Relaxed crystal structures

Cu6Mn9O20 (P-1), relaxed in r2SCAN+U:
{"group": "P-1", "cell": {"a": 10.141, "b": 10.122, "c": 8.707, "alpha": 64.67, "beta": 64.43, "gamma": 79.53}, "sites": [["Cu", "2i", 0.4446, 0.851, 0.2341], ["Cu", "2i", 0.6491, 0.4513, 0.8335], ["Cu", "2i", 0.8516, 0.0513, 0.4324], ["Cu", "2i", 0.0514, 0.6425, 0.0361], ["Cu", "2i", 0.2507, 0.2522, 0.6333], ["Cu", "2i", 0.2012, 0.6027, 0.5944], ["Mn", "1a", 0, 0, 0], ["Mn", "1g", 0, 0.5, 0.5], ["Mn", "1f", 0.5, 0, 0.5], ["Mn", "1h", 0.5, 0.5, 0.5], ["Mn", "2i", 0.3978, 0.1997, 0.2006], ["Mn", "2i", 0.1992, 0.1014, 0.0952], ["Mn", "2i", 0.4022, 0.6997, 0.6937], ["Mn", "2i", 0.0968, 0.7977, 0.2989], ["Mn", "2i", 0.3012, 0.3995, 0.8942], ["Mn", "2i", 0.3002, 0.8972, 0.8984], ["Mn", "2i", 0.097, 0.3005, 0.3], ["O", "2i", 0.2778, 0.9071, 0.1538], ["O", "2i", 0.4908, 0.5038, 0.7324], ["O", "2i", 0.6806, 0.1088, 0.3585], ["O", "2i", 0.8804, 0.7041, 0.9619], ["O", "2i", 0.0841, 0.3075, 0.5563], ["O", "2i", 0.1031, 0.817, 0.0593], ["O", "2i", 0.3106, 0.4133, 0.6637], ["O", "2i", 0.5057, 0.0171, 0.2653], ["O", "2i", 0.7027, 0.6173, 0.8696], ["O", "2i", 0.9104, 0.2077, 0.4764], ["O", "2i", 0.1937, 0.0833, 0.8826], ["O", "2i", 0.4, 0.6836, 0.4826], ["O", "2i", 0.5912, 0.2864, 0.0908], ["O", "2i", 0.7984, 0.8846, 0.6899], ["O", "2i", 0.9953, 0.481, 0.291], ["O", "2i", 0.0102, 0.9972, 0.2241], ["O", "2i", 0.2253, 0.5912, 0.848], ["O", "2i", 0.4164, 0.1917, 0.4465], ["O", "2i", 0.6191, 0.7971, 0.0448], ["O", "2i", 0.822, 0.3895, 0.6561]]}
